Relaxed point defects in RuRh3Cu4Zr8Sn8 (P-4)

Each is one defect in a periodic cell, named by the atoms that it adds and removes. Nearby atoms may have rearranged, and its site needn't be the most stable one. Unless it was free, the lattice is the bulk crystal's, which may come from another functional.

One Zr vacancy (Cu16Rh12Ru4Sn32Zr31), relaxed in r2SCAN:
95
Lattice="-12.5549 0 0 6.2775 6.2775 12.5197 0 25.1098 25.0395" pbc="T T T"
Sn -7.904 1.562 1.561
Zr -4.769 1.562 1.558
Rh 0.005 3.1 3.104
Rh -6.288 3.141 3.155
Zr -10.969 4.654 4.673
Zr -4.703 4.666 4.684
Rh -3.116 3.14 6.245
Cu -12.547 6.259 6.242
Rh 3.135 3.144 6.265
Zr -7.869 4.717 7.834
Sn -4.737 4.702 7.822
Zr -1.591 4.7 7.823
Sn 1.544 4.713 7.83
Zr -10.951 7.839 7.826
Sn -1.535 7.834 7.813
Rh -9.384 6.276 9.399
Rh -3.146 6.269 9.374
Sn -4.682 7.91 10.928
Sn -7.856 10.959 10.947
Sn -1.566 10.973 10.946
Zr -7.81 7.821 10.983
Zr -1.572 7.8 10.97
Sn 1.566 7.873 10.955
Ru -0.014 6.276 12.516
Cu 3.125 9.411 12.512
Ru -6.286 12.547 12.516
Ru -0.022 12.534 12.51
Ru -6.213 6.382 12.619
Cu -3.203 9.376 12.557
Zr -7.815 10.988 14.047
Sn 4.632 7.868 14.104
Sn -4.679 10.986 14.074
Zr -1.562 10.977 14.105
Sn 1.587 10.988 14.078
Zr -4.74 14.114 14.079
Sn -1.6 14.117 14.081
Cu 3.149 12.542 15.649
Cu -3.142 12.559 15.664
Rh -6.286 15.703 15.66
Rh -0.01 15.701 15.668
Sn -1.566 11.03 17.23
Sn 4.726 10.991 17.193
Zr -7.838 14.15 17.202
Sn -4.707 14.085 17.215
Sn 1.574 14.081 17.204
Zr -1.573 14.157 17.209
Zr -10.996 17.235 17.21
Zr -4.735 17.245 17.215
Cu 0.003 12.553 18.775
Rh -3.147 15.701 18.777
Rh 3.134 15.685 18.771
Cu -6.285 18.828 18.794
Sn -1.536 14.131 20.342
Zr 1.594 14.116 20.326
Zr -7.894 17.25 20.347
Sn -4.754 17.262 20.349
Zr -1.616 17.277 20.341
Sn 1.522 17.257 20.334
Sn -7.812 20.397 20.348
Zr -10.953 20.408 20.351
Zr -4.681 20.403 20.357
Cu -0.012 15.691 21.886
Cu 6.268 15.683 21.897
Rh -3.144 18.84 21.898
Rh 3.127 18.824 21.894
Zr -4.721 17.287 23.481
Zr 1.532 17.294 23.479
Zr -7.848 20.369 23.485
Sn -4.708 20.433 23.489
Zr -1.555 20.377 23.491
Sn 1.567 20.437 23.48
Sn -7.84 23.503 23.469
Sn -1.527 23.557 23.514
Cu -3.117 21.994 25.048
Cu 3.132 21.966 25.036
Zr -4.744 20.398 26.589
Sn -1.601 20.404 26.6
Sn -4.679 23.544 26.603
Sn 1.63 23.53 26.62
Zr -7.829 23.557 26.58
Zr -1.509 23.58 26.598
Cu -9.467 25.139 28.143
Cu -3.15 25.106 28.178
Sn -1.583 23.57 29.739
Sn 4.702 23.568 29.743
Sn -4.708 26.64 29.74
Sn 1.579 26.632 29.735
Zr -7.867 26.721 29.719
Zr -1.552 26.68 29.731
Cu 6.269 25.119 31.3
Sn 4.746 26.694 32.873
Cu 0.005 28.249 34.427
Cu -6.266 28.274 34.446
Zr -4.704 29.886 36.035
Zr 1.574 29.859 36.015

One Ru vacancy (Cu16Rh12Ru3Sn32Zr32), relaxed in r2SCAN:
95
Lattice="-12.5549 0 0 6.2775 6.2775 12.5197 0 25.1098 25.0395" pbc="T T T"
Sn -1.603 1.543 1.551
Sn -7.902 1.562 1.558
Zr -4.755 1.561 1.557
Rh -6.282 3.133 3.142
Rh 0.015 3.109 3.12
Zr -10.993 4.668 4.685
Zr -4.709 4.674 4.691
Rh -3.141 3.144 6.262
Cu -6.277 6.277 6.263
Cu 0 6.277 6.26
Zr -7.883 4.711 7.82
Sn -4.751 4.705 7.839
Zr -1.61 4.716 7.835
Sn 1.538 4.713 7.829
Zr -10.945 7.839 7.835
Sn -1.538 7.842 7.829
Sn -7.804 7.85 7.839
Rh -9.386 6.292 9.399
Rh -3.169 6.263 9.399
Cu -12.552 9.41 9.384
Cu -6.284 9.399 9.396
Zr -7.78 7.74 11.028
Zr -1.556 7.808 10.964
Sn -4.734 7.881 10.968
Sn 1.585 7.872 10.964
Sn -7.84 10.931 10.962
Sn -1.57 10.953 10.96
Ru 0 6.277 12.516
Cu -9.396 9.396 12.514
Cu -3.159 9.396 12.526
Ru -6.277 12.555 12.524
Ru 0 12.555 12.52
Zr -4.815 7.78 14.011
Zr -7.808 10.999 14.076
Sn -4.683 10.97 14.076
Zr -1.54 10.989 14.07
Sn 1.602 10.985 14.079
Zr -4.747 14.111 14.076
Cu -9.41 12.558 15.655
Cu -3.145 12.552 15.655
Rh 0.005 15.699 15.662
Sn -1.574 11.023 17.212
Sn 4.713 11.017 17.21
Sn -4.713 14.093 17.21
Sn 1.574 14.086 17.212
Zr -7.839 14.165 17.205
Zr -1.568 14.158 17.211
Zr -10.983 17.234 17.209
Zr -4.711 17.227 17.219
Rh -9.411 15.696 18.777
Rh -3.136 15.688 18.782
Cu 0 18.832 18.78
Zr 1.605 14.121 20.34
Zr -7.881 17.264 20.349
Sn -4.746 17.258 20.347
Sn 1.531 17.257 20.345
Zr -4.674 20.4 20.349
Zr -1.599 17.261 20.351
Zr -10.956 20.404 20.351
Rh -9.421 18.837 21.898
Rh -3.133 18.828 21.898
Zr -4.711 17.293 23.489
Zr 1.561 17.309 23.482
Zr -7.844 20.372 23.489
Sn -4.708 20.435 23.48
Zr -1.561 20.355 23.482
Sn 1.562 20.457 23.481
Sn -7.863 23.515 23.484
Sn -1.543 23.506 23.488
Cu -9.437 21.992 25.034
Cu -3.118 21.991 25.045
Zr -1.463 23.607 26.531
Zr -4.738 20.399 26.59
Sn -1.595 20.417 26.595
Sn 4.675 20.402 26.599
Zr -7.8 23.549 26.597
Sn -4.653 23.547 26.598
Sn 1.603 23.567 26.591
Rh -0.015 22.001 28.16
Cu -3.121 25.103 28.163
Cu 3.121 25.117 28.163
Sn -1.573 23.584 29.72
Sn 4.702 23.579 29.734
Sn -4.702 26.64 29.734
Sn 1.573 26.636 29.72
Zr -7.849 26.709 29.728
Zr -1.566 26.715 29.739
Cu 0 25.11 31.296
Rh 3.134 28.246 31.297
Sn -1.531 26.684 32.866
Sn 4.747 26.685 32.865
Cu -6.271 28.266 34.435
Cu -0.003 28.255 34.424
Zr 1.556 29.857 36.003
Zr -4.775 29.924 36.067

One Rh vacancy (Cu16Rh11Ru4Sn32Zr32), relaxed in r2SCAN:
95
Lattice="-12.5549 0 0 6.2775 6.2775 12.5197 0 25.1098 25.0395" pbc="T T T"
Ru -6.282 0.003 0.005
Zr -11.095 1.631 1.629
Rh -6.277 3.139 3.153
Zr -11.061 4.596 4.613
Zr -4.712 4.671 4.69
Rh -9.439 3.149 6.236
Rh -3.116 3.129 6.236
Cu -12.55 6.265 6.249
Cu -6.28 6.272 6.257
Zr -7.888 4.703 7.819
Sn -4.742 4.701 7.819
Zr -1.604 4.709 7.83
Sn 1.526 4.707 7.802
Zr -10.956 7.842 7.824
Zr -4.674 7.845 7.827
Rh -9.418 6.271 9.37
Rh -3.144 6.28 9.374
Zr -7.84 7.809 10.963
Zr -1.564 7.817 10.965
Sn -4.709 7.882 10.977
Sn 1.568 7.875 10.961
Sn -7.846 10.95 10.977
Sn -1.568 10.957 10.961
Ru -6.264 6.306 12.547
Cu -9.406 9.421 12.53
Cu -3.149 9.411 12.53
Ru -6.291 12.527 12.547
Ru 0.005 12.552 12.525
Sn -1.624 7.846 14.082
Zr 1.523 7.843 14.078
Sn 4.666 7.864 14.094
Zr -7.737 10.924 14.149
Sn -4.666 10.968 14.094
Zr -1.523 10.99 14.078
Sn 1.624 10.987 14.082
Zr -11.014 14.113 14.083
Sn -7.875 14.103 14.085
Sn -1.601 14.119 14.081
Cu -3.152 12.541 15.663
Cu 3.155 12.539 15.657
Rh -6.277 15.694 15.665
Rh 0 15.694 15.669
Sn -1.592 11.023 17.211
Sn 4.733 11.024 17.205
Sn -4.709 14.06 17.213
Sn 1.574 14.083 17.216
Zr -7.842 14.166 17.212
Zr -1.571 14.153 17.208
Zr -10.984 17.234 17.208
Zr -4.713 17.222 17.212
Rh -9.412 15.698 18.773
Rh -3.143 15.689 18.773
Sn -1.53 14.124 20.342
Sn 4.747 14.124 20.341
Zr -7.877 17.268 20.344
Sn -4.747 17.263 20.341
Zr -1.604 17.265 20.346
Sn 1.53 17.263 20.342
Zr -4.673 20.401 20.35
Cu -6.277 15.694 21.9
Cu 0 15.694 21.905
Rh -9.414 18.838 21.889
Rh -3.134 18.829 21.894
Zr -4.713 17.292 23.485
Zr 1.563 17.301 23.482
Zr -7.841 20.368 23.48
Sn -4.708 20.431 23.481
Zr -1.557 20.361 23.491
Sn 1.56 20.424 23.485
Sn -7.847 23.511 23.481
Sn -1.56 23.518 23.485
Cu -3.133 21.969 25.043
Cu 3.133 21.973 25.043
Zr 1.531 20.395 26.597
Sn -4.676 23.546 26.6
Zr -1.531 23.547 26.597
Zr -7.819 23.551 26.603
Sn 1.597 23.562 26.605
Cu -3.126 25.124 28.183
Cu 3.123 25.126 28.177
Sn -1.569 23.605 29.732
Sn 4.703 23.582 29.736
Sn -4.686 26.642 29.731
Sn 1.545 26.64 29.725
Zr -7.843 26.716 29.73
Zr -1.494 26.791 29.653
Cu -6.275 25.116 31.296
Cu -0.005 25.122 31.288
Sn -1.526 26.68 32.842
Zr -4.667 26.684 32.858
Sn 4.742 26.687 32.858
Cu -6.277 28.249 34.421
Cu 0 28.249 34.416
Zr -4.721 29.858 36.01
Zr 1.563 29.851 36

One Cu vacancy (Cu15Rh12Ru4Sn32Zr32), relaxed in r2SCAN:
95
Lattice="-12.5549 0 0 6.2775 6.2775 12.5197 0 25.1098 25.0395" pbc="T T T"
Sn -7.873 1.539 1.587
Rh -6.286 3.142 3.144
Rh 0.008 3.136 3.144
Zr -10.986 4.674 4.703
Zr -4.713 4.67 4.688
Rh -3.139 3.139 6.26
Cu -6.279 6.274 6.255
Cu -0.004 6.279 6.264
Zr -7.88 4.709 7.826
Sn -4.748 4.707 7.824
Zr -1.608 4.713 7.831
Sn 1.528 4.707 7.83
Zr -10.951 7.845 7.825
Sn -1.528 7.854 7.838
Rh -9.415 6.277 9.377
Rh -3.136 6.286 9.376
Sn -4.738 7.873 10.933
Sn -1.539 10.959 10.933
Zr -7.851 7.818 10.96
Zr -1.633 7.879 11.023
Sn 1.543 7.879 10.952
Sn -7.82 10.953 10.952
Zr -4.644 10.954 11.023
Ru -6.26 6.291 12.525
Ru -0.014 6.295 12.514
Cu 3.139 9.416 12.519
Ru -6.264 12.537 12.514
Ru -0.017 12.541 12.525
Zr -4.676 7.911 14.016
Zr -1.601 10.922 14.016
Zr 1.542 7.846 14.073
Sn 4.699 7.844 14.08
Zr -7.819 10.986 14.073
Sn -4.681 11.016 14.106
Sn 1.579 10.988 14.08
Sn -7.873 14.116 14.081
Sn -1.602 14.098 14.087
Cu -3.138 12.557 15.665
Cu 3.137 12.553 15.653
Rh -6.278 15.693 15.662
Rh 0 15.695 15.662
Sn -1.576 11.027 17.201
Sn 4.707 11.025 17.215
Sn -4.709 14.085 17.217
Sn 1.57 14.083 17.209
Zr -7.846 14.158 17.214
Zr -1.567 14.159 17.214
Zr -10.987 17.229 17.214
Zr -4.71 17.228 17.214
Rh -9.416 15.694 18.777
Rh -3.139 15.694 18.78
Cu 0.004 18.831 18.784
Sn -1.53 14.124 20.342
Zr 1.603 14.123 20.337
Zr -7.881 17.264 20.337
Sn -4.748 17.263 20.342
Zr -1.604 17.265 20.345
Zr -4.675 20.4 20.345
Sn -1.528 20.403 20.35
Sn 1.528 17.256 20.358
Zr -10.947 20.397 20.351
Cu -6.276 15.693 21.895
Cu -0.002 15.694 21.895
Rh -9.419 18.824 21.896
Rh -3.14 18.833 21.897
Zr -4.704 17.292 23.48
Zr -7.846 20.374 23.487
Sn -4.716 20.428 23.479
Zr -1.56 20.363 23.494
Sn 1.567 20.411 23.479
Sn -7.844 23.531 23.479
Sn -1.561 23.515 23.479
Cu -3.139 21.971 25.039
Cu 3.139 21.971 25.04
Zr -4.747 20.392 26.585
Zr 1.541 20.406 26.599
Zr -7.818 23.536 26.599
Sn -4.682 23.548 26.6
Zr -1.531 23.55 26.585
Sn 1.602 23.567 26.607
Cu -3.137 25.112 28.173
Cu 3.138 25.108 28.184
Sn -1.57 23.582 29.729
Sn 4.709 23.58 29.737
Sn -4.707 26.64 29.735
Sn 1.576 26.638 29.721
Zr -7.846 26.713 29.742
Zr -1.564 26.718 29.728
Cu 0.001 25.114 31.295
Rh 3.139 28.249 31.302
Sn -1.53 26.681 32.864
Cu -6.275 28.246 34.426
Cu -0.002 28.251 34.426
Zr -4.708 29.846 36.006
Zr 1.56 29.856 36.014

One Sn vacancy (Cu16Rh12Ru4Sn31Zr32), relaxed in r2SCAN:
95
Lattice="-12.5549 0 0 6.2775 6.2775 12.5197 0 25.1098 25.0395" pbc="T T T"
Ru -12.536 0.016 0.017
Sn -7.904 1.56 1.581
Zr -10.989 4.671 4.689
Zr -4.721 4.669 4.687
Rh -3.131 3.141 6.246
Cu -6.291 6.268 6.253
Zr -7.88 4.698 7.834
Sn -4.746 4.695 7.827
Zr -1.607 4.715 7.834
Sn 1.526 4.706 7.827
Zr -10.957 7.845 7.83
Sn -1.537 7.857 7.85
Rh -3.147 6.281 9.376
Rh 3.139 6.265 9.381
Sn -4.748 7.867 10.923
Sn 1.525 7.871 10.945
Zr -7.859 7.801 10.956
Sn -7.802 10.923 10.969
Zr -4.614 10.915 10.982
Zr -1.676 7.906 11.057
Ru -0.02 6.293 12.52
Cu 3.114 9.404 12.509
Ru -0.029 12.534 12.533
Ru -6.119 12.371 12.649
Zr -4.709 7.955 13.963
Zr -1.649 10.953 14.01
Zr 1.519 7.842 14.073
Sn 4.68 7.842 14.054
Zr -7.919 10.967 14.082
Sn 1.536 10.984 14.083
Zr -11.029 14.111 14.071
Sn -7.854 14.08 14.107
Sn -1.605 14.111 14.073
Cu -4.702 11.11 14.231
Rh -6.261 9.46 15.607
Cu -3.166 12.539 15.63
Rh -0.027 9.429 15.659
Cu 3.115 12.556 15.663
Rh -6.275 15.696 15.659
Rh -0.008 15.692 15.662
Sn -1.587 11.015 17.198
Sn 4.705 11.048 17.213
Sn -4.726 14.084 17.22
Zr -1.592 14.145 17.197
Sn 1.555 14.087 17.213
Zr -7.858 14.166 17.224
Zr -10.991 17.233 17.204
Zr -4.712 17.235 17.211
Cu 6.269 12.56 18.784
Rh -9.418 15.696 18.773
Rh -3.146 15.694 18.775
Sn -1.541 14.119 20.335
Zr 1.597 14.119 20.331
Zr -7.883 17.27 20.329
Sn -4.741 17.27 20.346
Zr -1.602 17.259 20.337
Sn 1.525 17.254 20.341
Zr -10.947 20.394 20.339
Zr -4.668 20.397 20.353
Sn -1.532 20.401 20.362
Cu -6.286 15.699 21.898
Cu -0.005 15.688 21.886
Rh -3.107 18.82 21.929
Rh 3.122 18.823 21.887
Cu 0.004 21.938 21.929
Cu -6.275 21.968 21.907
Sn 4.728 17.244 23.452
Zr -4.709 17.289 23.482
Zr -1.505 20.291 23.547
Zr -7.846 20.375 23.486
Sn -4.703 20.418 23.483
Sn 1.575 20.385 23.5
Sn -7.843 23.538 23.475
Sn -1.558 23.49 23.484
Cu -3.112 21.939 25.042
Cu -9.418 21.977 25.039
Zr 1.544 20.442 26.606
Zr -7.819 23.548 26.597
Sn -4.681 23.543 26.595
Zr -1.527 23.547 26.594
Sn 1.604 23.587 26.615
Cu -3.132 25.122 28.171
Cu 3.128 25.123 28.174
Sn -1.572 23.594 29.729
Sn 4.7 23.579 29.73
Sn -4.706 26.646 29.726
Sn 1.584 26.65 29.698
Zr -7.848 26.711 29.738
Zr -1.535 26.754 29.694
Cu 0.005 25.13 31.285
Cu 6.277 25.11 31.299
Rh 3.129 28.247 31.302
Sn -1.531 26.682 32.856
Zr -4.708 29.844 36.013
Zr 1.563 29.846 36.021
